Relaxed structures: amorphous Si63K30Al7 oxide

A learned potential made each cell by melting and quenching, and DFT then relaxed it at 0 K.

A cell of the glass, with its volume free (Al3K11O58Si24), relaxed in r2SCAN+rVV10:
96
Lattice="11.3549 0 0 0 11.3549 0 0 0 11.3549" pbc="T T T"
O 6.244 4.02 0.203
O 5.62 6.925 0.174
Si 9.085 6.982 0.2
O 7.97 8.219 0.185
K 1.334 7.896 0.33
O 0.804 1.204 0.627
O 8.262 5.672 0.717
O 3.571 9.145 0.71
O 10.377 7.259 1.011
K 8.04 10.803 1.249
Si 7.131 4.705 1.333
O 3.129 0.628 1.439
Si 4.746 0.662 1.371
Si 5.115 6.681 1.681
O 0.965 10.154 1.716
Si 1.528 0.246 1.789
O 3.553 6.183 1.802
O 5.363 10.624 1.905
Si 4.35 9.352 2.075
O 3.438 3.625 2.326
O 6.125 5.582 2.324
O 5.289 1.809 2.399
O 10.558 3.098 2.417
O 7.946 3.769 2.371
O 1.222 5.056 2.486
O 5.292 8.068 2.487
Si 2.846 5.083 2.77
O 1.119 0.985 3.189
K 10.85 8.682 3.222
Si 4.354 2.708 3.346
Si 0.144 4.132 3.303
O 3.365 9.55 3.345
Si 9.206 3.535 3.355
O 7.926 10.405 3.776
O 10.155 4.915 3.866
O 3.318 1.813 4.235
O 3.123 5.283 4.335
Si 1.703 1.804 4.432
O 0.996 3.287 4.422
O 5.143 3.632 4.416
O 8.831 2.722 4.627
K 7.465 6.224 4.622
K 9.804 0.425 4.9
Si 3.915 9.48 4.876
O 5.414 10.058 4.89
Si 7.063 10.03 5.036
Si 4.138 4.529 5.441
O 3.731 7.983 5.441
O 0.264 9.892 5.39
O 7.495 8.603 5.688
O 2.986 10.501 5.725
O 1.279 1.046 5.81
O 5.09 5.768 5.955
Si 1.402 10.737 6.051
O 7.228 11.193 6.272
O 3.434 3.612 6.489
Si 4.369 7.093 6.66
K 4.548 1.226 6.758
K 8.109 3.263 6.979
O 8.36 6.709 7.427
O 5.472 7.972 7.389
Al 7.207 8.144 7.38
K 1.107 3.643 7.637
O 3.174 6.509 7.579
K 10.571 8.655 7.702
O 1.315 10.496 7.666
Si 7.559 11.046 7.86
O 8.788 0.74 8.154
O 7.954 9.536 8.207
O 6.282 0.254 8.735
Si 8.109 6.189 8.939
O 7.425 4.755 9.066
Si 1.868 10.883 9.112
O 9.903 2.941 9.152
Si 3.181 6.151 9.219
O 5.538 2.673 9.274
O 6.959 7.292 9.348
O 1.383 1.109 9.443
O 3.369 10.507 9.428
Si 9.177 1.603 9.523
O 4.503 5.242 9.538
O 1.868 5.344 9.67
Al 5.907 4.311 9.842
Si 6.21 1.373 9.933
O 9.365 6.535 9.948
O 3.301 7.647 9.861
O 0.783 10.297 10.229
O 7.763 1.609 10.398
Al 4.004 9.143 10.352
O 10.1 0.609 10.456
O 5.746 9.34 10.465
Si 0.333 0.496 10.622
Si 6.554 8.014 10.738
K 3.073 3.096 10.782
K 11.017 4.505 11.002
O 5.318 0.944 11.236

A cell of the glass, with its volume free (Al2K12O59Si25), relaxed in r2SCAN+rVV10:
98
Lattice="11.5317 0 0 0 11.5317 0 0 0 11.5317" pbc="T T T"
O 2.09 4.485 0.075
Si 0.837 5.487 0.129
Si 8.108 11.416 0.246
O 1.265 7.009 0.553
Si 3.47 3.794 0.694
Si 10.547 9.909 0.711
O 0.135 11.126 0.684
O 4.569 4.869 1.026
O 6.757 11.44 1.132
O 9.134 10.48 1.198
K 6.291 2.642 1.329
O 11.327 5.012 1.264
K 10.671 2.387 1.376
K 5.548 7.234 1.469
O 8.344 4.011 1.605
O 11.08 8.756 1.7
Si 0.922 7.865 1.912
Al 2.974 10.293 1.869
O 3.242 2.816 1.971
O 4.678 10.075 1.958
O 2.129 8.834 2.258
O 2.468 0.288 2.403
Si 5.858 11.079 2.407
Si 10.861 5.635 2.691
O 9.328 6.286 2.696
O 5.383 0.948 2.999
Si 8.748 4.688 2.956
Si 2.47 1.793 3.053
O 0.456 6.764 3.057
O 1.038 2.368 3.329
O 10.341 4.296 3.473
O 6.747 10.34 3.595
K 4.203 4.758 3.816
K 9.113 8.822 3.876
O 5.465 7.061 4.094
O 7.746 4.513 4.208
K 10.688 1.241 4.422
O 8.222 1.788 4.441
O 3.372 1.815 4.467
Al 5.102 1.553 4.604
Si 7.554 3.071 5.035
O 4.671 9.524 5.017
O 5.918 2.998 5.124
Si 6.071 10.358 5.085
Si 4.674 7.882 5.165
O 3.113 7.452 5.36
O 10.773 10.499 5.575
O 5.662 0.258 5.678
O 10.781 7.898 5.922
O 7.17 9.55 6.033
O 10.064 5.258 6.115
O 1.079 5.965 6.085
K 1.637 3.163 6.185
O 3.546 5.065 6.506
Si 2.637 6.337 6.452
Si 11.113 6.415 6.497
O 8.143 3.481 6.56
K 6.205 5.277 6.594
Si 11.208 9.373 6.555
O 10.657 2.602 6.662
O 5.38 7.757 6.701
K 3.085 0.104 6.838
K 8.875 0.477 6.923
Si 9.723 3.827 6.918
O 1.295 9.285 7.024
Si 6.654 8.584 7.259
O 2.628 7.128 7.927
O 7.74 7.549 7.876
O 11.061 6.603 8.104
O 10.471 9.563 8.055
Si 2.036 8.569 8.301
O 2.798 2.386 8.531
O 9.792 4.322 8.523
O 6.256 9.614 8.453
O 3.186 9.581 8.887
K 4.024 4.93 9.163
Si 10.374 5.675 9.22
O 6.645 5.508 9.252
Si 7.582 6.757 9.357
Si 11.278 9.546 9.446
O 0.931 8.435 9.482
O 0.569 10.963 9.655
O 3.959 0.395 9.818
O 9.106 6.427 9.898
Si 3.097 1.833 9.956
Si 6.539 9.443 10.046
Si 3.749 10.382 10.186
O 0.014 5.367 10.283
O 7.004 7.93 10.385
K 8.095 3.648 10.524
O 7.648 10.508 10.48
O 10.355 9.328 10.741
O 5.071 9.665 10.746
O 1.772 1.387 10.906
O 3.951 2.809 10.962
Si 1.225 11.434 11.063
O 8.7 1.272 11.391
O 2.576 10.426 11.422

A cell of the glass, with its volume free (Al3K11O60Si25), relaxed in r2SCAN+rVV10:
99
Lattice="11.4826 0 0 0 11.4826 0 0 0 11.4826" pbc="T T T"
O 1.347 1.721 0.059
O 6.675 3.611 0.153
O 11.079 4.899 0.321
Si 7.189 5.175 0.322
O 3.161 8.451 0.345
O 4.008 11.005 0.424
Si 5.686 11.128 0.351
O 5.975 1.211 0.69
O 10.753 0.339 0.892
O 2.015 4.017 1.032
Si 2.425 7.23 1.014
O 8.564 4.894 1.193
Si 0.394 10.674 1.178
O 6.16 6.022 1.278
Si 1.866 2.41 1.424
O 6.307 10.128 1.452
Si 10.086 5.247 1.554
O 10.929 9.394 1.631
O 3.57 6.383 1.776
O 10.142 6.853 1.824
O 3.164 1.706 2.069
O 1.235 7.484 2.122
Al 3.232 11.451 2.154
Si 11.179 7.978 2.327
O 1.58 10.893 2.266
K 7.664 2.564 2.405
Si 5.08 6.541 2.357
O 0.764 2.483 2.645
O 5.37 8.058 2.819
O 10.559 4.457 2.877
Si 5.73 9.677 2.959
O 4.377 10.594 3.157
K 9.28 10.955 3.311
Si 10.999 2.994 3.543
O 5.003 5.503 3.587
K 2.256 5.06 3.749
O 9.792 2.01 3.761
O 10.744 8.211 3.891
O 6.802 9.911 4.097
O 7.359 4.364 4.194
K 8.275 6.971 4.484
Si 5.926 4.731 4.701
O 0.124 3.5 5.035
O 0.258 10.345 5.033
O 5.051 3.438 5.212
O 1.411 7.815 5.221
Si 0.077 8.737 5.181
K 5.718 0.637 5.393
O 1.064 1.214 5.694
K 8.987 3.414 5.909
O 2.535 3.504 5.896
O 5.952 5.818 5.945
Si 1.118 2.776 6.104
O 9.842 5.837 6.111
O 3.353 6.321 6.158
Si 0.399 11.376 6.301
Si 4.049 3.184 6.513
Si 2.011 7.107 6.576
O 10.745 8.614 6.565
K 5 9.267 6.723
O 10.422 0.137 7.024
Si 4.741 5.958 7.049
O 4.128 1.738 7.068
O 0.838 6.212 7.251
O 1.471 10.758 7.344
Si 10.669 5.94 7.424
O 2.521 8.346 7.478
O 4.407 4.422 7.559
O 0.729 2.793 7.698
O 6.311 11.177 7.765
O 5.076 7.004 8.16
Si 10.572 8.573 8.194
O 10.524 4.584 8.344
Si 1.858 9.543 8.345
O 10.101 7.077 8.506
O 9.463 9.682 8.584
Si 9.849 11.296 8.564
O 0.489 8.897 8.929
O 8.478 0.575 8.979
Si 0.069 3.526 9.008
Si 6.82 0.323 9.099
K 2.927 1.377 9.247
K 8.253 3.648 9.297
K 7.159 8.127 9.398
O 2.99 10.041 9.351
O 11.051 0.106 9.547
O 6.36 1.809 9.666
O 1.267 4.238 9.863
O 10.701 2.608 10.009
K 4.307 5.432 10.188
O 7.363 5.833 10.402
O 6.362 10.801 10.388
O 4.214 2.909 10.838
Al 11.284 1.172 10.903
Si 5.674 2.434 11.059
Al 2.822 9.941 11.065
O 1.803 6.295 11.322
O 1.175 10.334 11.301
Si 1.162 4.806 11.384

A cell of the glass, with its volume free (Al3K11O58Si24), relaxed in r2SCAN+rVV10:
96
Lattice="11.692 0 0 0 11.692 0 0 0 11.692" pbc="T T T"
O 6.252 11.23 0.002
K 3.959 1.307 0.087
O 1.717 3.566 0.168
Si 5.636 5.089 0.21
K 9.15 6.524 0.323
K 2.702 9.617 0.273
Si 0.54 0.361 0.418
O 0.227 5.7 0.514
O 4.959 3.844 0.994
O 5.746 6.425 1.076
O 5.727 8.998 1.078
O 0.055 10.747 1.187
K 9.449 9.901 1.489
Si 5.871 10.602 1.514
O 0.801 1.492 1.642
Si 1.452 2.946 1.669
Si 5.148 7.725 1.846
O 3.543 7.701 1.921
O 4.465 11.214 1.92
Si 0.058 5.574 2.198
K 7.429 1.732 2.27
O 2.949 2.696 2.294
Si 4.184 3.751 2.448
O 0.569 4.008 2.506
O 7.144 10.832 2.455
O 10.247 5.817 2.592
O 3.645 5.151 2.899
O 1.117 6.555 2.946
Al 2.824 6.641 3.129
O 5.261 3.055 3.403
O 5.752 7.702 3.373
K 0.546 10.616 4.114
K 4.153 0.565 4.175
K 7.575 9.54 4.626
O 3.464 7.207 4.693
Si 4.955 7.801 4.796
Al 5.859 3.463 4.969
K 9.815 4.732 4.965
O 6.848 1.989 5.113
O 6.99 4.791 5.12
O 4.889 9.394 5.183
O 10.024 10.124 5.409
O 5.992 7.132 5.864
O 4.464 3.895 5.984
O 2.711 10.695 6.118
Si 6.813 5.82 6.349
Si 7.61 1.482 6.427
O 8.047 11.622 6.413
Si 4.057 9.977 6.488
O 9.018 2.313 6.687
K 1.745 7.049 6.717
Si 9.441 10.702 6.756
O 8.276 6.148 6.964
O 5.16 10.989 7.226
O 10.494 0.18 7.382
O 1.291 4.67 7.376
Si 4.543 4.484 7.477
O 3.972 8.664 7.505
O 6.586 1.892 7.626
O 6.045 5.121 7.597
Si 10.082 1.7 7.778
O 11.353 2.669 7.902
O 10.452 5.227 7.856
O 8.973 9.621 7.866
Si 0.06 4.261 8.221
O 3.632 5.652 8.169
Si 9.025 5.778 8.384
K 1.7 0.585 8.496
O 4.454 3.259 8.538
O 6.406 8.267 8.702
Si 5.428 11.204 8.81
Si 5.646 2.241 8.867
Si 4.847 8.552 8.899
Al 8.125 8.641 9.036
O 9.319 1.616 9.198
O 8.395 4.521 9.241
O 6.994 11.264 9.217
O 4.788 0.923 9.291
O 8.984 7.1 9.29
O 4.641 10.03 9.602
Si 3.641 6.017 9.757
O 0.118 4.35 9.878
O 3.981 7.594 9.879
O 6.569 2.721 10.102
Si 7.804 3.702 10.489
O 4.833 5.239 10.517
O 2.231 5.775 10.477
O 8.127 9.419 10.654
Si 7.508 10.905 10.735
Si 9.569 1.455 10.784
O 1.766 0.219 11.103
Si 1.051 4.842 11.096
O 11.053 1.212 11.245
O 8.665 0.216 11.296
O 8.901 2.854 11.353
O 7.195 4.746 11.575

A cell of the glass, with its volume free (Al2K12O59Si25), relaxed in r2SCAN+rVV10:
98
Lattice="11.454 0 0 0 11.454 0 0 0 11.454" pbc="T T T"
O 9.781 6.781 0.287
O 4.975 9.355 0.283
K 9.142 2.264 0.353
Si 10.476 8.276 0.376
K 1.753 1.814 0.458
O 0.642 8.241 0.673
Si 5.781 8.07 0.793
Si 4.263 10.696 0.833
O 7.337 8.431 0.927
O 11.03 0.68 1.269
Si 5.848 1.798 1.377
O 5.404 0.21 1.455
O 4.354 2.504 1.629
Al 0.703 4.871 1.64
O 2.856 7.21 1.649
O 9.762 8.971 1.651
O 4.58 5.177 1.866
O 3.155 10.345 1.93
O 2.234 4.007 1.997
O 10.641 3.976 2.023
Si 1.344 7.71 2.042
O 6.971 2.279 2.343
Si 3.782 3.822 2.349
O 5.296 7.614 2.301
Si 8.286 8.617 2.274
O 0.55 6.408 2.504
Si 4.067 6.573 2.516
K 7.671 4.893 2.623
Si 11.213 0.505 2.814
O 7.781 10.021 3.053
O 1.431 8.846 3.192
O 1.265 0.053 3.301
O 8.249 7.399 3.264
Si 2.322 10.257 3.345
Si 10.766 3.469 3.535
O 10.198 10.938 3.578
O 10.953 1.894 3.697
O 4.231 3.739 3.946
O 0.66 4.266 4.044
O 3.708 6.279 4.09
Si 8.726 10.754 4.157
K 5.179 0.902 4.36
K 10.608 7.728 4.55
O 9.613 4.022 4.582
O 3.23 10.283 4.626
O 8.1 0.684 4.79
K 6.251 8.293 4.888
Si 3.954 4.914 5.059
O 8.865 9.731 5.429
Si 1.005 4.492 5.586
O 2.584 4.374 5.775
K 1.673 0.506 6.188
Si 9.838 3.775 6.201
O 5.029 5.306 6.179
O 0.571 5.924 6.23
O 0.019 3.374 6.332
Si 8.338 1.125 6.364
K 2.391 8.465 6.526
O 11.382 9.792 6.489
O 4.447 1.812 6.647
O 8.748 2.678 6.608
Si 9.867 10.127 6.721
O 9.609 0.306 6.929
O 6.945 0.785 7.107
O 9.739 5.129 7.097
O 5.069 7.853 7.052
Si 4.801 6.364 7.546
Si 11.128 5.872 7.634
Si 5.535 1.407 7.696
O 9.082 9.472 7.978
O 3.365 6.051 8.143
O 11.014 7.36 8.145
K 2.601 3.471 8.238
O 6.012 2.644 8.698
O 0.42 4.962 8.748
O 5.997 5.99 8.692
K 6.435 9.24 8.741
O 4.976 0.22 8.754
O 2.219 0.44 8.756
Al 9.783 8.266 8.968
O 8.607 7.074 9.422
Si 3.559 0.578 9.54
K 11.254 0.112 9.697
O 3.834 2.154 10.069
O 0.034 2.675 10.135
Si 5.318 2.83 10.143
Si 11.348 4.236 10.163
O 9.755 4.679 10.235
K 2.302 6.903 10.247
Si 6.005 5.697 10.269
O 10.349 9.038 10.428
O 5.092 4.381 10.545
Si 8.911 6.013 10.58
O 7.444 5.421 11.019
O 3.506 11.268 10.989
O 5.405 6.973 11.111
O 6.232 2.087 11.255
O 0.731 4.991 11.348
